Relaxed surfaces of LaCoGe3 (I4mm)

Miller indices refer to the conventional cell with roughly a = 4.3 Å, c = 9.9 Å. A slab's termination, or an adsorbate's site, needn't be the most stable one. Unless it was free, the lattice is the bulk crystal's, which may come from another functional.

A (100) slab (4 Co, 12 Ge and 4 La atoms), relaxed in RPBE:
20
Lattice="4.4 0 0 0 10.0198 0 0 0 22.24" pbc="T T F"
Ge 2.2 2.591 7.732
Ge 0 4.275 7.715
Ge 2.2 7.535 7.748
Co 0 6.61 8.028
La 0 9.998 7.969
Ge 0 2.627 9.937
Co 2.2 1.679 9.998
La 2.2 5.054 10.009
Ge 2.2 9.368 10.006
Ge 0 7.617 10.086
La 0 0.044 12.231
Ge 2.2 2.607 12.154
Ge 0 4.358 12.234
Co 0 6.689 12.242
Ge 2.2 7.637 12.303
Co 2.2 1.6 14.212
La 2.2 4.988 14.271
Ge 0 2.525 14.492
Ge 0 7.601 14.508
Ge 2.2 9.285 14.525

A (100) slab with C added as an adsorbate (1 C, 8 Co, 24 Ge and 8 La atoms), relaxed in RPBE with the first 20 atoms held:
41
Lattice="8.8 0 0 0 10.0198 0 0 0 22.24" pbc="T T F"
Ge 2.2 2.591 6.482
Ge 6.6 2.591 6.482
Ge 0 4.275 6.465
Ge 4.4 4.275 6.465
Ge 2.2 7.535 6.498
Ge 6.6 7.535 6.498
La 0 9.998 6.719
La 4.4 9.998 6.719
Co 0 6.61 6.778
Co 4.4 6.61 6.778
Co 2.2 1.679 8.748
Co 6.6 1.679 8.748
Ge 0 2.627 8.687
Ge 4.4 2.627 8.687
La 2.2 5.054 8.759
La 6.6 5.054 8.759
Ge 0 7.617 8.836
Ge 4.4 7.617 8.836
Ge 2.2 9.368 8.756
Ge 6.6 9.368 8.756
La 0 0.005 10.905
Ge 2.194 2.592 10.95
Ge 6.606 2.592 10.95
La 4.4 0.034 10.993
Ge 4.4 4.327 10.973
Ge 0 4.39 11.001
Co 0 6.703 10.983
Co 4.4 6.693 11.008
Ge 2.201 7.649 11.002
Ge 6.599 7.649 11.002
Co 1.765 1.555 13.038
Co 7.035 1.555 13.038
La 2.254 5.129 13.041
La 6.546 5.129 13.041
Ge 4.4 2.554 13.135
C 0 1.35 13.169
Ge 0 7.593 13.272
Ge 4.4 7.64 13.295
Ge 2.175 9.201 13.285
Ge 6.625 9.201 13.285
Ge 0 3.206 13.836

A (100) slab with C added as an adsorbate (1 C, 8 Co, 24 Ge and 8 La atoms), relaxed in RPBE with the first 20 atoms held:
41
Lattice="8.8 0 0 0 10.0198 0 0 0 22.24" pbc="T T F"
Ge 2.2 2.591 6.482
Ge 6.6 2.591 6.482
Ge 0 4.275 6.465
Ge 4.4 4.275 6.465
Ge 2.2 7.535 6.498
Ge 6.6 7.535 6.498
La 0 9.998 6.719
La 4.4 9.998 6.719
Co 0 6.61 6.778
Co 4.4 6.61 6.778
Co 2.2 1.679 8.748
Co 6.6 1.679 8.748
Ge 0 2.627 8.687
Ge 4.4 2.627 8.687
La 2.2 5.054 8.759
La 6.6 5.054 8.759
Ge 0 7.617 8.836
Ge 4.4 7.617 8.836
Ge 2.2 9.368 8.756
Ge 6.6 9.368 8.756
Ge 6.6 2.708 10.847
Ge 2.2 2.553 10.897
Ge 0.014 4.359 10.982
Ge 4.386 4.359 10.982
Co 0.012 6.685 10.988
Co 4.388 6.685 10.988
Ge 6.6 7.497 10.963
Ge 2.2 7.646 11.025
La 4.496 0.003 11.112
La 8.704 0.003 11.112
C 6.6 0.051 12.948
Co 6.6 1.753 12.937
Co 2.2 1.662 12.996
La 2.2 4.898 13.044
La 6.6 5.051 13.039
Ge 0.002 2.629 13.271
Ge 4.398 2.629 13.271
Ge 0.347 7.455 13.28
Ge 4.053 7.455 13.28
Ge 2.2 9.387 13.298
Ge 6.6 8.298 13.622

A (100) slab (8 Co, 24 Ge and 8 La atoms), relaxed in RPBE with the first 20 atoms held:
40
Lattice="8.8 0 0 0 10.0198 0 0 0 22.24" pbc="T T F"
Ge 2.2 2.591 6.482
Ge 6.6 2.591 6.482
Ge 0 4.275 6.465
Ge 4.4 4.275 6.465
Ge 2.2 7.535 6.498
Ge 6.6 7.535 6.498
La 0 9.998 6.719
La 4.4 9.998 6.719
Co 0 6.61 6.778
Co 4.4 6.61 6.778
Co 2.2 1.679 8.748
Co 6.6 1.679 8.748
Ge 0 2.627 8.687
Ge 4.4 2.627 8.687
La 2.2 5.054 8.759
La 6.6 5.054 8.759
Ge 0 7.617 8.836
Ge 4.4 7.617 8.836
Ge 2.2 9.368 8.756
Ge 6.6 9.368 8.756
Ge 2.2 2.608 10.901
Ge 6.6 2.608 10.901
La 0 0.044 10.983
La 4.4 0.044 10.984
Ge 0 4.358 10.985
Ge 4.4 4.36 10.987
Co 0 6.686 10.991
Co 4.4 6.687 10.991
Ge 2.2 7.631 11.061
Ge 6.6 7.631 11.061
Co 2.2 1.601 12.959
Co 6.6 1.601 12.959
La 2.199 4.965 13.024
La 6.601 4.965 13.024
Ge 0 2.527 13.254
Ge 4.4 2.527 13.255
Ge 0 7.593 13.255
Ge 4.4 7.592 13.254
Ge 2.199 9.285 13.276
Ge 6.601 9.285 13.276

A (100) slab with CH3 added as an adsorbate (1 C, 8 Co, 24 Ge, 3 H and 8 La atoms), relaxed in RPBE with the first 20 atoms held:
44
Lattice="8.8 0 0 0 10.0198 0 0 0 22.24" pbc="T T F"
Ge 2.2 2.591 6.482
Ge 6.6 2.591 6.482
Ge 0 4.275 6.465
Ge 4.4 4.275 6.465
Ge 2.2 7.535 6.498
Ge 6.6 7.535 6.498
La 0 9.998 6.719
La 4.4 9.998 6.719
Co 0 6.61 6.778
Co 4.4 6.61 6.778
Co 2.2 1.679 8.748
Co 6.6 1.679 8.748
Ge 0 2.627 8.687
Ge 4.4 2.627 8.687
La 2.2 5.054 8.759
La 6.6 5.054 8.759
Ge 0 7.617 8.836
Ge 4.4 7.617 8.836
Ge 2.2 9.368 8.756
Ge 6.6 9.368 8.756
Ge 2.2 2.568 10.95
Ge 6.6 2.617 10.888
La 0 0.031 10.977
La 4.4 0.031 10.977
Ge 0.008 4.363 10.965
Ge 4.392 4.363 10.965
Co 0.003 6.689 10.995
Co 4.397 6.689 10.995
Ge 6.6 7.637 11.028
Ge 2.2 7.627 11.078
Co 6.6 1.538 12.912
La 6.6 5.059 12.998
Ge 4.495 2.568 13.139
Ge 8.704 2.568 13.139
La 2.2 4.887 13.09
Co 2.2 1.725 13.159
Ge 0.06 7.596 13.264
Ge 4.34 7.596 13.264
Ge 6.6 9.241 13.265
Ge 2.2 9.367 13.271
C 2.2 2.372 15.111
H 2.2 3.461 15.365
H 1.31 1.965 15.616
H 3.09 1.965 15.616

A (100) slab with CH3 added as an adsorbate (1 C, 8 Co, 24 Ge, 3 H and 8 La atoms), relaxed in RPBE with the first 20 atoms held:
44
Lattice="8.8 0 0 0 10.0198 0 0 0 22.24" pbc="T T F"
Ge 2.2 2.591 6.482
Ge 6.6 2.591 6.482
Ge 0 4.275 6.465
Ge 4.4 4.275 6.465
Ge 2.2 7.535 6.498
Ge 6.6 7.535 6.498
La 0 9.998 6.719
La 4.4 9.998 6.719
Co 0 6.61 6.778
Co 4.4 6.61 6.778
Co 2.2 1.679 8.748
Co 6.6 1.679 8.748
Ge 0 2.627 8.687
Ge 4.4 2.627 8.687
La 2.2 5.054 8.759
La 6.6 5.054 8.759
Ge 0 7.617 8.836
Ge 4.4 7.617 8.836
Ge 2.2 9.368 8.756
Ge 6.6 9.368 8.756
Ge 2.2 2.569 10.947
Ge 6.6 2.618 10.886
La 0 0.03 10.975
La 4.4 0.03 10.975
Ge 0.014 4.367 10.963
Ge 4.386 4.367 10.963
Co 0.003 6.69 10.994
Co 4.397 6.69 10.994
Ge 6.6 7.634 11.026
Ge 2.2 7.635 11.094
Co 6.6 1.511 12.897
La 6.6 5.056 12.991
Ge 4.519 2.554 13.125
Ge 8.681 2.554 13.125
La 2.2 4.865 13.12
Co 2.2 1.8 13.174
Ge 0.076 7.6 13.261
Ge 4.324 7.6 13.261
Ge 6.6 9.223 13.262
Ge 2.2 9.411 13.282
C 2.2 2.721 15.061
H 1.305 3.295 15.377
H 3.095 3.295 15.377
H 2.2 1.817 15.687

A (100) slab with CH3 added as an adsorbate (1 C, 8 Co, 24 Ge, 3 H and 8 La atoms), relaxed in RPBE with the first 20 atoms held:
44
Lattice="8.8 0 0 0 10.0198 0 0 0 22.24" pbc="T T F"
Ge 2.2 2.591 6.482
Ge 6.6 2.591 6.482
Ge 0 4.275 6.465
Ge 4.4 4.275 6.465
Ge 2.2 7.535 6.498
Ge 6.6 7.535 6.498
La 0 9.998 6.719
La 4.4 9.998 6.719
Co 0 6.61 6.778
Co 4.4 6.61 6.778
Co 2.2 1.679 8.748
Co 6.6 1.679 8.748
Ge 0 2.627 8.687
Ge 4.4 2.627 8.687
La 2.2 5.054 8.759
La 6.6 5.054 8.759
Ge 0 7.617 8.836
Ge 4.4 7.617 8.836
Ge 2.2 9.368 8.756
Ge 6.6 9.368 8.756
Ge 2.2 2.636 10.884
Ge 6.6 2.589 10.913
La 0.044 0.04 11.04
La 4.356 0.04 11.039
Ge 4.411 4.361 10.978
Ge 8.79 4.361 10.979
Co 0.006 6.688 10.988
Co 4.394 6.688 10.987
Ge 2.2 7.61 10.981
Ge 6.6 7.649 11.042
Co 2.2 1.664 12.945
Co 6.6 1.589 12.972
La 2.2 5.006 13.017
La 6.6 5.035 13.018
Ge 4.416 2.574 13.224
Ge 8.785 2.574 13.224
Ge 0.05 7.598 13.246
Ge 4.35 7.597 13.245
Ge 6.6 9.249 13.272
Ge 2.2 9.342 13.602
C 2.205 9.395 15.642
H 1.313 9.938 15.983
H 3.108 9.92 15.979
H 2.195 8.377 16.053
